Relaxed structures from a DFT study of an adlayer of Cp on Si-terminated tetragonal MoSi2(112)

They can include metastable forms and reference structures, such as a clean host or a free molecule. Learned potentials proposed many of the starting structures, and made any amorphous part.

A slab (C40H40Mo32Si80), relaxed in rev-vdW-DF2 with the first 64 atoms held:
192
Lattice="12.8556 0 0 -0.0108 12.8556 0 0 0 27.5" pbc="T T F"
Si 0.033 0.033 6
Si 6.461 0.033 6
Si 3.244 3.247 6
Si 9.672 3.247 6
Si 0.028 6.461 6
Si 6.456 6.461 6
Si 3.239 9.675 6
Si 9.667 9.675 6
Si 4.03 0.817 6.673
Si 10.458 0.817 6.673
Si 0.814 4.031 6.673
Si 7.242 4.031 6.673
Si 4.025 7.245 6.673
Si 10.453 7.245 6.673
Si 0.808 10.459 6.673
Si 7.236 10.459 6.673
Mo 1.63 1.631 7.321
Mo 8.058 1.631 7.321
Mo 4.841 4.845 7.321
Mo 11.269 4.845 7.321
Mo 1.624 8.059 7.321
Mo 8.052 8.059 7.321
Mo 4.836 11.273 7.321
Mo 11.263 11.273 7.321
Si 5.657 2.445 7.968
Si 12.085 2.445 7.968
Si 2.44 5.659 7.968
Si 8.868 5.659 7.968
Si 5.652 8.873 7.968
Si 12.079 8.873 7.968
Si 2.435 12.087 7.968
Si 8.863 12.087 7.968
Si 0.015 0.015 8.641
Si 6.443 0.015 8.641
Si 3.226 3.229 8.641
Si 9.654 3.229 8.641
Si 0.01 6.443 8.641
Si 6.438 6.443 8.641
Si 3.221 9.657 8.641
Si 9.649 9.657 8.641
Mo 4.042 0.829 9.289
Mo 10.47 0.829 9.289
Mo 0.826 4.043 9.289
Mo 7.253 4.043 9.289
Mo 4.037 7.257 9.289
Mo 10.465 7.257 9.289
Mo 0.82 10.471 9.289
Mo 7.248 10.471 9.289
Si 1.642 1.643 9.937
Si 8.069 1.643 9.937
Si 4.853 4.857 9.937
Si 11.281 4.857 9.937
Si 1.636 8.071 9.937
Si 8.064 8.071 9.937
Si 4.847 11.285 9.937
Si 11.275 11.285 9.937
Si 5.639 2.427 10.609
Si 12.066 2.427 10.609
Si 2.422 5.641 10.609
Si 8.85 5.641 10.609
Si 5.633 8.855 10.609
Si 12.061 8.855 10.609
Si 2.417 12.069 10.609
Si 8.845 12.069 10.609
Mo 3.222 9.653 11.242
Mo 9.65 9.653 11.243
Mo 0.014 0.011 11.254
Mo 6.442 0.011 11.254
Mo 3.22 3.229 11.254
Mo 9.648 3.228 11.254
Mo 0.006 6.441 11.256
Mo 6.433 6.441 11.256
Si 4.022 0.812 11.866
Si 10.449 0.813 11.866
Si 0.811 4.02 11.873
Si 7.239 4.02 11.873
Si 4.025 7.232 11.873
Si 10.453 7.231 11.873
Si 0.803 10.455 11.871
Si 7.231 10.455 11.871
Si 1.626 8.065 12.748
Si 8.054 8.065 12.749
Si 1.626 1.639 12.781
Si 8.054 1.639 12.782
Si 4.84 4.851 12.788
Si 11.268 4.852 12.788
Si 4.842 11.287 12.755
Si 11.27 11.287 12.755
Mo 5.622 2.415 13.115
Mo 12.05 2.415 13.115
Mo 2.405 5.637 13.138
Mo 8.833 5.637 13.137
Mo 5.628 8.85 13.136
Mo 12.056 8.85 13.136
Mo 2.414 12.056 13.119
Mo 8.842 12.056 13.12
Si 0.055 0.026 13.849
Si 3.255 9.695 13.811
Si 9.683 9.696 13.812
Si 6.483 0.028 13.85
Si 3.228 3.257 13.85
Si 9.657 3.256 13.85
Si 0.019 6.491 13.851
Si 6.447 6.49 13.85
Si 4.035 0.779 14.46
Si 10.468 0.774 14.461
Si 0.662 4.08 14.479
Si 7.091 4.078 14.479
Si 3.902 7.301 14.474
Si 10.326 7.304 14.474
Si 0.831 10.384 14.49
Si 7.254 10.39 14.489
H 0.649 2.579 16.295
H 7.074 2.578 16.293
H 4.6 3.563 16.344
H 11.028 3.563 16.344
H 4.303 5.914 16.273
H 10.724 5.916 16.273
H 0.954 8.924 16.321
H 7.374 8.934 16.326
H 3.833 12.169 16.271
H 10.254 12.172 16.276
C 3.932 0.415 16.357
C 10.371 0.416 16.36
C 0.456 3.665 16.375
C 6.882 3.664 16.375
C 3.989 6.978 16.37
C 10.409 6.979 16.37
C 1.067 10.022 16.391
C 7.489 10.032 16.391
H 1.707 0.838 16.515
H 8.156 0.874 16.546
H 3.331 9.997 16.616
H 9.753 10.004 16.619
H 1.761 6.668 16.723
H 8.18 6.667 16.714
C 5.493 3.935 16.843
C 11.922 3.937 16.843
C 2.694 0.982 16.951
C 9.151 1.004 16.968
C 2.377 10.358 16.999
C 8.799 10.369 16.999
C 2.698 7.066 17.102
C 9.115 7.067 17.096
H 6.019 7.739 17.058
H 12.436 7.743 17.063
H 6.042 0.513 17.201
H 12.493 0.48 17.178
H 5.419 10.595 17.178
H 11.853 10.578 17.183
C 4.998 0.786 17.318
C 11.455 0.771 17.307
C 4.954 7.67 17.258
C 11.37 7.673 17.259
C 0.075 10.636 17.315
C 6.497 10.653 17.31
C 1.312 4.301 17.405
H 2.398 4.29 17.381
C 7.739 4.297 17.406
H 8.825 4.287 17.381
C 5.552 4.637 18.007
C 11.981 4.641 18.005
C 3.008 1.592 18.127
C 9.49 1.61 18.139
C 2.173 11.067 18.14
C 8.595 11.085 18.136
C 2.907 7.695 18.29
C 9.318 7.699 18.283
C 0.745 11.248 18.33
C 7.167 11.27 18.323
C 4.436 1.456 18.361
C 10.918 1.452 18.356
C 0.515 4.871 18.351
C 6.943 4.866 18.353
C 4.308 8.07 18.387
C 10.719 8.075 18.385
H 4.7 4.982 18.594
H 11.128 4.987 18.591
H 2.307 2.092 18.795
H 8.806 2.122 18.815
H 2.948 11.447 18.807
H 9.369 11.467 18.802
H 2.146 7.921 19.038
H 8.555 7.926 19.028
H 6.711 11.828 19.141
H 11.468 1.845 19.21
H 4.968 1.858 19.223
H 0.858 5.433 19.22
H 7.285 5.426 19.223
H 4.761 8.592 19.23
H 11.168 8.599 19.229
H 0.289 11.802 19.151

A slab (C40H40Mo32Si80), relaxed in rev-vdW-DF2 with the first 64 atoms held:
192
Lattice="12.8556 0 0 -0.0108 12.8556 0 0 0 27.5" pbc="T T F"
Si 0.033 0.033 6
Si 6.461 0.033 6
Si 3.244 3.247 6
Si 9.672 3.247 6
Si 0.028 6.461 6
Si 6.456 6.461 6
Si 3.239 9.675 6
Si 9.667 9.675 6
Si 4.03 0.817 6.673
Si 10.458 0.817 6.673
Si 0.814 4.031 6.673
Si 7.242 4.031 6.673
Si 4.025 7.245 6.673
Si 10.453 7.245 6.673
Si 0.808 10.459 6.673
Si 7.236 10.459 6.673
Mo 1.63 1.631 7.321
Mo 8.058 1.631 7.321
Mo 4.841 4.845 7.321
Mo 11.269 4.845 7.321
Mo 1.624 8.059 7.321
Mo 8.052 8.059 7.321
Mo 4.836 11.273 7.321
Mo 11.263 11.273 7.321
Si 5.657 2.445 7.968
Si 12.085 2.445 7.968
Si 2.44 5.659 7.968
Si 8.868 5.659 7.968
Si 5.652 8.873 7.968
Si 12.079 8.873 7.968
Si 2.435 12.087 7.968
Si 8.863 12.087 7.968
Si 0.015 0.015 8.641
Si 6.443 0.015 8.641
Si 3.226 3.229 8.641
Si 9.654 3.229 8.641
Si 0.01 6.443 8.641
Si 6.438 6.443 8.641
Si 3.221 9.657 8.641
Si 9.649 9.657 8.641
Mo 4.042 0.829 9.289
Mo 10.47 0.829 9.289
Mo 0.826 4.043 9.289
Mo 7.253 4.043 9.289
Mo 4.037 7.257 9.289
Mo 10.465 7.257 9.289
Mo 0.82 10.471 9.289
Mo 7.248 10.471 9.289
Si 1.642 1.643 9.937
Si 8.069 1.643 9.937
Si 4.853 4.857 9.937
Si 11.281 4.857 9.937
Si 1.636 8.071 9.937
Si 8.064 8.071 9.937
Si 4.847 11.285 9.937
Si 11.275 11.285 9.937
Si 5.639 2.427 10.609
Si 12.066 2.427 10.609
Si 2.422 5.641 10.609
Si 8.85 5.641 10.609
Si 5.633 8.855 10.609
Si 12.061 8.855 10.609
Si 2.417 12.069 10.609
Si 8.845 12.069 10.609
Mo 0.012 0.013 11.253
Mo 6.439 0.013 11.253
Mo 3.223 3.227 11.254
Mo 9.651 3.227 11.252
Mo 0.006 6.441 11.253
Mo 6.434 6.44 11.253
Mo 3.218 9.654 11.252
Mo 9.645 9.655 11.254
Si 4.025 0.809 11.868
Si 10.453 0.808 11.868
Si 0.809 4.022 11.869
Si 7.236 4.023 11.868
Si 4.02 7.236 11.869
Si 10.448 7.237 11.868
Si 7.231 10.45 11.869
Si 0.803 10.451 11.868
Si 1.63 1.639 12.77
Si 8.056 1.639 12.769
Si 4.84 4.854 12.77
Si 11.269 4.853 12.768
Si 1.623 8.067 12.768
Si 8.052 8.067 12.77
Si 4.836 11.28 12.768
Si 11.262 11.282 12.77
Mo 5.627 2.42 13.125
Mo 12.055 2.418 13.124
Mo 2.41 5.634 13.125
Mo 8.839 5.633 13.125
Mo 5.622 8.846 13.124
Mo 12.049 8.848 13.126
Mo 2.406 12.06 13.125
Mo 8.832 12.061 13.125
Si 0.029 0.049 13.846
Si 6.452 0.052 13.844
Si 3.238 3.267 13.848
Si 9.667 3.263 13.842
Si 0.02 6.48 13.844
Si 6.451 6.477 13.846
Si 3.234 9.691 13.842
Si 9.66 9.694 13.847
Si 3.949 0.843 14.466
Si 10.378 0.84 14.469
Si 7.17 4.048 14.466
Si 0.726 4.062 14.469
Si 3.947 7.267 14.469
Si 10.371 7.271 14.466
Si 0.737 10.476 14.467
Si 7.149 10.489 14.469
H 0.843 2.598 16.284
H 7.263 2.578 16.277
H 4.063 5.796 16.275
H 10.474 5.809 16.286
H 0.83 9.006 16.279
H 7.263 9.025 16.282
H 4.04 12.238 16.285
H 10.484 12.225 16.275
H 8.028 0.416 16.429
C 3.885 0.474 16.367
C 10.303 0.456 16.369
H 11.219 3.617 16.405
C 0.638 3.683 16.37
C 7.116 3.672 16.366
H 1.598 6.848 16.433
C 3.873 6.883 16.369
C 10.307 6.901 16.367
H 4.785 10.048 16.403
C 0.683 10.1 16.367
C 7.06 10.111 16.369
H 1.611 0.478 16.472
H 4.844 3.712 16.497
H 8.034 6.903 16.472
H 11.266 10.139 16.497
C 8.947 0.738 16.914
C 2.546 0.796 16.93
C 5.789 4.011 16.947
C 12.129 3.956 16.897
C 2.518 7.169 16.916
C 8.968 7.222 16.93
C 5.695 10.385 16.896
C 12.211 10.439 16.947
H 5.918 1.001 17.247
H 9.166 4.161 17.226
H 12.339 7.43 17.247
H 2.733 10.593 17.227
H 12.307 1.015 17.295
C 4.836 1.072 17.333
C 8.088 4.247 17.326
H 2.625 4.27 17.316
H 5.88 7.438 17.292
C 11.258 7.5 17.333
C 1.653 10.678 17.327
H 9.047 10.693 17.316
C 11.223 1.058 17.363
C 1.54 4.304 17.37
C 4.796 7.484 17.362
C 7.962 10.728 17.37
C 9.077 1.404 18.094
C 2.712 1.483 18.093
C 12.237 4.635 18.071
C 5.979 4.683 18.115
C 2.652 7.835 18.095
C 9.134 7.909 18.093
C 5.804 11.064 18.07
C 12.4 11.114 18.113
C 4.132 1.648 18.346
C 10.553 8.075 18.345
C 10.487 1.597 18.374
C 0.786 4.846 18.366
C 7.404 4.824 18.353
C 4.063 8.024 18.374
C 0.969 11.255 18.352
C 7.209 11.271 18.367
H 8.262 1.751 18.729
H 1.917 1.859 18.736
H 11.412 4.979 18.694
H 1.839 8.183 18.732
H 8.338 8.285 18.736
H 4.979 11.409 18.694
H 5.197 5.066 18.77
H 11.617 11.497 18.767
H 10.886 2.114 19.247
H 4.558 2.17 19.202
H 7.847 5.331 19.209
H 1.169 5.375 19.238
H 4.464 8.54 19.246
H 10.979 8.598 19.201
H 1.411 11.765 19.207
H 7.592 11.799 19.239

A slab (C40H40Mo32Si80), relaxed in rev-vdW-DF2 with the first 64 atoms held:
192
Lattice="12.8556 0 0 -0.0108 12.8556 0 0 0 27.5" pbc="T T F"
Si 0.033 0.033 6
Si 6.461 0.033 6
Si 3.244 3.247 6
Si 9.672 3.247 6
Si 0.028 6.461 6
Si 6.456 6.461 6
Si 3.239 9.675 6
Si 9.667 9.675 6
Si 4.03 0.817 6.673
Si 10.458 0.817 6.673
Si 0.814 4.031 6.673
Si 7.242 4.031 6.673
Si 4.025 7.245 6.673
Si 10.453 7.245 6.673
Si 0.808 10.459 6.673
Si 7.236 10.459 6.673
Mo 1.63 1.631 7.321
Mo 8.058 1.631 7.321
Mo 4.841 4.845 7.321
Mo 11.269 4.845 7.321
Mo 1.624 8.059 7.321
Mo 8.052 8.059 7.321
Mo 4.836 11.273 7.321
Mo 11.263 11.273 7.321
Si 5.657 2.445 7.968
Si 12.085 2.445 7.968
Si 2.44 5.659 7.968
Si 8.868 5.659 7.968
Si 5.652 8.873 7.968
Si 12.079 8.873 7.968
Si 2.435 12.087 7.968
Si 8.863 12.087 7.968
Si 0.015 0.015 8.641
Si 6.443 0.015 8.641
Si 3.226 3.229 8.641
Si 9.654 3.229 8.641
Si 0.01 6.443 8.641
Si 6.438 6.443 8.641
Si 3.221 9.657 8.641
Si 9.649 9.657 8.641
Mo 4.042 0.829 9.289
Mo 10.47 0.829 9.289
Mo 0.826 4.043 9.289
Mo 7.253 4.043 9.289
Mo 4.037 7.257 9.289
Mo 10.465 7.257 9.289
Mo 0.82 10.471 9.289
Mo 7.248 10.471 9.289
Si 1.642 1.643 9.937
Si 8.069 1.643 9.937
Si 4.853 4.857 9.937
Si 11.281 4.857 9.937
Si 1.636 8.071 9.937
Si 8.064 8.071 9.937
Si 4.847 11.285 9.937
Si 11.275 11.285 9.937
Si 5.639 2.427 10.609
Si 12.066 2.427 10.609
Si 2.422 5.641 10.609
Si 8.85 5.641 10.609
Si 5.633 8.855 10.609
Si 12.061 8.855 10.609
Si 2.417 12.069 10.609
Si 8.845 12.069 10.609
Mo 0.012 0.013 11.253
Mo 6.44 0.013 11.253
Mo 3.223 3.227 11.253
Mo 9.651 3.227 11.253
Mo 0.006 6.441 11.253
Mo 6.434 6.441 11.253
Mo 3.218 9.655 11.253
Mo 9.645 9.655 11.253
Si 4.026 0.809 11.868
Si 10.453 0.809 11.869
Si 0.809 4.023 11.869
Si 7.237 4.023 11.869
Si 4.02 7.237 11.869
Si 10.448 7.237 11.869
Si 0.804 10.451 11.869
Si 7.232 10.45 11.869
Si 1.629 1.64 12.769
Si 8.057 1.64 12.769
Si 4.841 4.853 12.769
Si 11.268 4.854 12.769
Si 1.624 8.067 12.769
Si 8.052 8.067 12.769
Si 4.835 11.281 12.769
Si 11.263 11.281 12.769
Mo 5.628 2.419 13.125
Mo 12.055 2.419 13.125
Mo 2.411 5.633 13.125
Mo 8.839 5.633 13.125
Mo 5.622 8.847 13.125
Mo 12.05 8.847 13.125
Mo 2.405 12.061 13.125
Mo 8.833 12.061 13.125
Si 0.029 0.05 13.844
Si 6.455 0.052 13.845
Si 3.239 3.266 13.845
Si 9.667 3.264 13.845
Si 0.021 6.48 13.846
Si 6.45 6.478 13.845
Si 3.234 9.692 13.844
Si 9.66 9.694 13.845
Si 3.948 0.845 14.467
Si 10.383 0.838 14.468
Si 0.732 4.058 14.467
Si 7.166 4.052 14.468
Si 3.948 7.266 14.468
Si 10.368 7.274 14.468
Si 0.733 10.48 14.468
Si 7.152 10.488 14.467
H 0.833 2.591 16.28
H 7.271 2.586 16.283
H 4.055 5.801 16.282
H 10.472 5.808 16.281
H 0.843 9.015 16.282
H 7.259 9.021 16.28
H 4.044 12.233 16.279
H 10.48 12.228 16.282
H 1.603 0.451 16.45
C 3.877 0.467 16.368
C 10.315 0.462 16.369
C 0.658 3.681 16.368
C 7.096 3.676 16.37
H 11.24 3.67 16.447
C 3.877 6.89 16.37
H 8.017 6.876 16.444
C 10.292 6.897 16.369
C 0.664 10.105 16.369
H 4.804 10.088 16.449
C 7.079 10.11 16.368
H 8.041 0.449 16.459
H 4.821 3.663 16.454
H 1.602 6.872 16.451
H 11.245 10.086 16.455
C 2.53 0.771 16.922
C 8.97 0.768 16.927
C 5.749 3.982 16.924
C 12.166 3.988 16.92
C 2.528 7.193 16.923
C 8.942 7.198 16.918
C 5.73 10.41 16.921
C 12.173 10.407 16.925
H 5.897 1.006 17.272
H 12.338 1 17.267
C 4.814 1.065 17.349
C 11.255 1.06 17.347
H 2.677 4.216 17.275
H 9.116 4.214 17.273
H 5.895 7.433 17.275
H 12.307 7.442 17.278
H 2.684 10.648 17.27
C 1.601 10.705 17.349
C 8.012 10.711 17.35
H 9.096 10.656 17.274
C 1.594 4.277 17.35
C 8.033 4.274 17.35
C 4.811 7.49 17.351
C 11.224 7.498 17.352
C 2.679 1.446 18.094
C 9.123 1.444 18.098
C 5.899 4.658 18.096
C 12.315 4.664 18.092
C 2.676 7.869 18.095
C 9.086 7.875 18.09
C 5.876 11.086 18.093
C 12.322 11.084 18.096
C 4.094 1.622 18.361
C 10.539 1.62 18.361
C 0.874 4.836 18.361
C 7.314 4.833 18.362
C 4.09 8.047 18.363
C 10.5 8.055 18.362
C 0.881 11.263 18.361
C 7.29 11.267 18.361
H 1.874 1.808 18.733
H 8.32 1.808 18.74
H 5.095 5.022 18.735
H 11.51 5.028 18.73
H 1.87 8.23 18.734
H 8.278 8.235 18.727
H 5.069 11.445 18.732
H 11.517 11.445 18.737
H 4.508 2.14 19.226
H 10.955 2.139 19.224
H 1.288 5.353 19.227
H 7.727 5.353 19.226
H 4.501 8.567 19.228
H 10.909 8.574 19.227
H 1.294 11.783 19.225
H 7.702 11.785 19.227

A slab (C45H45Mo32Si80), relaxed in rev-vdW-DF2 with the first 64 atoms held:
202
Lattice="12.8556 0 0 -0.0108 12.8556 0 0 0 27.5" pbc="T T F"
Si 0.033 0.033 6
Si 6.461 0.033 6
Si 3.244 3.247 6
Si 9.672 3.247 6
Si 0.028 6.461 6
Si 6.456 6.461 6
Si 3.239 9.675 6
Si 9.667 9.675 6
Si 4.03 0.817 6.673
Si 10.458 0.817 6.673
Si 0.814 4.031 6.673
Si 7.242 4.031 6.673
Si 4.025 7.245 6.673
Si 10.453 7.245 6.673
Si 0.808 10.459 6.673
Si 7.236 10.459 6.673
Mo 1.63 1.631 7.321
Mo 8.058 1.631 7.321
Mo 4.841 4.845 7.321
Mo 11.269 4.845 7.321
Mo 1.624 8.059 7.321
Mo 8.052 8.059 7.321
Mo 4.836 11.273 7.321
Mo 11.263 11.273 7.321
Si 5.657 2.445 7.968
Si 12.085 2.445 7.968
Si 2.44 5.659 7.968
Si 8.868 5.659 7.968
Si 5.652 8.873 7.968
Si 12.079 8.873 7.968
Si 2.435 12.087 7.968
Si 8.863 12.087 7.968
Si 0.015 0.015 8.641
Si 6.443 0.015 8.641
Si 3.226 3.229 8.641
Si 9.654 3.229 8.641
Si 0.01 6.443 8.641
Si 6.438 6.443 8.641
Si 3.221 9.657 8.641
Si 9.649 9.657 8.641
Mo 4.042 0.829 9.289
Mo 10.47 0.829 9.289
Mo 0.826 4.043 9.289
Mo 7.253 4.043 9.289
Mo 4.037 7.257 9.289
Mo 10.465 7.257 9.289
Mo 0.82 10.471 9.289
Mo 7.248 10.471 9.289
Si 1.642 1.643 9.937
Si 8.069 1.643 9.937
Si 4.853 4.857 9.937
Si 11.281 4.857 9.937
Si 1.636 8.071 9.937
Si 8.064 8.071 9.937
Si 4.847 11.285 9.937
Si 11.275 11.285 9.937
Si 5.639 2.427 10.609
Si 12.066 2.427 10.609
Si 2.422 5.641 10.609
Si 8.85 5.641 10.609
Si 5.633 8.855 10.609
Si 12.061 8.855 10.609
Si 2.417 12.069 10.609
Si 8.845 12.069 10.609
Mo 6.439 0.023 11.246
Mo 3.225 3.233 11.236
Mo 6.438 6.447 11.244
Mo 3.223 9.657 11.239
Mo 0.012 0.004 11.26
Mo 9.661 3.23 11.269
Mo 0.01 6.437 11.273
Mo 9.642 9.641 11.292
Si 4.024 0.805 11.868
Si 10.452 0.815 11.895
Si 0.832 4.024 11.875
Si 7.238 4.007 11.878
Si 4.02 7.248 11.872
Si 0.795 10.453 11.889
Si 7.23 10.469 11.879
Si 10.448 7.251 11.996
Si 11.291 4.765 12.544
Si 1.655 1.648 12.744
Si 4.854 4.872 12.728
Si 8.034 8.012 12.677
Si 1.637 8.082 12.723
Si 4.845 11.303 12.721
Si 8.053 1.652 12.788
Si 11.271 11.305 12.769
Mo 5.609 2.433 13.109
Mo 12.091 2.41 13.132
Mo 8.832 5.56 13.136
Mo 5.632 8.857 13.121
Mo 2.414 12.053 13.137
Mo 8.821 12.099 13.13
Mo 2.407 5.64 13.157
Mo 12.083 8.86 13.159
Si 6.43 0.132 13.839
Si 3.287 3.29 13.801
Si 6.472 6.497 13.815
Si 3.316 9.683 13.798
Si 9.493 9.826 13.813
Si 0.116 0.022 13.85
Si 9.716 3.187 13.866
Si 0.037 6.46 13.858
Si 10.673 0.612 14.547
Si 3.816 0.934 14.48
Si 0.902 3.843 14.492
Si 6.987 4.149 14.513
Si 4.013 7.213 14.493
Si 0.999 10.122 14.527
Si 6.935 10.707 14.5
Si 10.694 5.824 14.718
H 11.371 8.377 15.047
C 10.409 8.975 15.28
H 8.868 7.293 15.626
C 9.414 8.138 16.035
H 11.483 10.786 15.991
H 1.735 2.456 16.124
H 5.508 3.422 16.139
H 1.959 8.73 16.095
H 7.577 1.744 16.228
C 10.733 10.049 16.23
C 1.219 3.425 16.345
H 11.374 4.259 16.32
H 4.477 5.849 16.261
C 3.74 0.693 16.381
C 6.538 3.765 16.396
C 4.363 6.946 16.393
C 1.32 9.591 16.4
C 6.805 10.664 16.426
H 10.081 12.306 16.443
H 4.181 12.527 16.351
H 1.523 0.155 16.515
C 10.792 0.313 16.484
C 10.932 5.259 16.527
H 6.576 7.496 16.494
H 4.66 9.915 16.54
H 7.311 9.689 16.58
H 12.125 2.438 16.928
C 7.319 2.588 16.869
H 3.079 4.619 16.868
H 2.957 11.075 16.889
H 12.662 11.9 16.936
C 2.383 0.61 16.995
H 8.822 4.598 17.035
C 5.605 7.508 16.987
H 12.402 8.318 17.049
C 5.417 10.574 16.953
H 9.368 1.946 17.136
H 0.027 6.286 17.069
C 0.088 3.082 17.229
C 2.112 4.248 17.19
C 2.109 10.513 17.249
H 8.462 12.043 17.204
H 5.594 1.591 17.313
C 9.707 5.139 17.347
C 11.852 6.078 17.347
C 9.222 8.704 17.263
C 0.285 9.062 17.319
C 7.443 11.689 17.299
C 11.952 12.653 17.265
C 10.172 1.286 17.417
C 4.53 1.436 17.388
H 2.286 6.894 17.35
C 3.323 7.207 17.43
C 10.033 9.885 17.389
C 6.39 4.592 17.63
H 5.857 5.528 17.703
H 8.541 8.324 18.024
C 5.303 11.367 18.052
C 2.429 1.157 18.241
C 7.541 2.708 18.209
C 5.325 7.987 18.228
H 10.103 10.521 18.271
C 6.557 12.063 18.261
C 1.562 4.354 18.431
C 11.896 0.29 18.531
C 3.757 1.678 18.48
C 0.307 3.624 18.457
C 9.903 5.807 18.518
C 11.232 6.392 18.516
C 3.909 7.811 18.498
C 1.596 10.514 18.508
C 10.792 1.224 18.625
C 0.472 9.598 18.556
C 6.944 3.932 18.68
H 4.413 11.489 18.669
H 8.065 1.99 18.837
H 1.592 1.232 18.93
H 6.035 8.456 18.91
H 6.742 12.783 19.057
H 12.567 0.018 19.346
H 12.504 3.54 19.321
H 1.998 4.888 19.277
H 9.173 5.902 19.323
H 11.662 6.977 19.329
H 1.959 11.114 19.343
H 4.085 2.172 19.395
H 3.4 8.123 19.409
H 12.723 9.392 19.44
H 10.536 1.814 19.505
H 6.938 4.271 19.717
